Relaxed structures from a DFT study of gaseous RuMe(CO)2; name: dicarbonyl(methyl)ruthenium

They can include metastable forms and fragments. An ion may have rearranged or come apart. Learned potentials proposed many of the starting structures.

The neutral form of RuMe(CO)2 (3 C, 3 H, 2 O and 1 Ru atoms, doublet), relaxed in ωB97X-D3(BJ):
9
pbc="F F F"
Ru -0.614 0.018 0.199
C 0.417 -0.795 -1.418
H 0.9 -0.076 -2.087
H 1.152 -1.568 -1.174
H -0.392 -1.285 -1.996
C -1.756 0.692 1.622
O -2.393 1.102 2.474
C 0.869 0.734 0.958
O 1.817 1.179 1.422

The cation of RuMe(CO)2 (3 C, 3 H, 2 O and 1 Ru atoms, charge +1, singlet), relaxed in ωB97X-D3(BJ):
9
pbc="F F F"
Ru 0.298 -0.654 0.976
C 0.097 -0.799 -1.008
H -0.213 0.075 -1.576
H 1.092 -1.131 -1.343
H -0.638 -1.608 -1.133
C -1.272 0.296 1.176
O -2.229 0.889 1.251
C 1.174 0.968 0.88
O 1.69 1.965 0.776

The anion of RuMe(CO)2 (3 C, 3 H, 2 O and 1 Ru atoms, charge -1, singlet), relaxed in ωB97X-D3(BJ):
9
pbc="F F F"
Ru -0.409 0.076 0.253
C 0.358 -0.902 -1.516
H 0.786 -0.224 -2.266
H 1.091 -1.696 -1.321
H -0.514 -1.39 -1.994
C -1.538 0.685 1.557
O -2.303 1.049 2.361
C 0.846 0.922 1.164
O 1.683 1.48 1.762
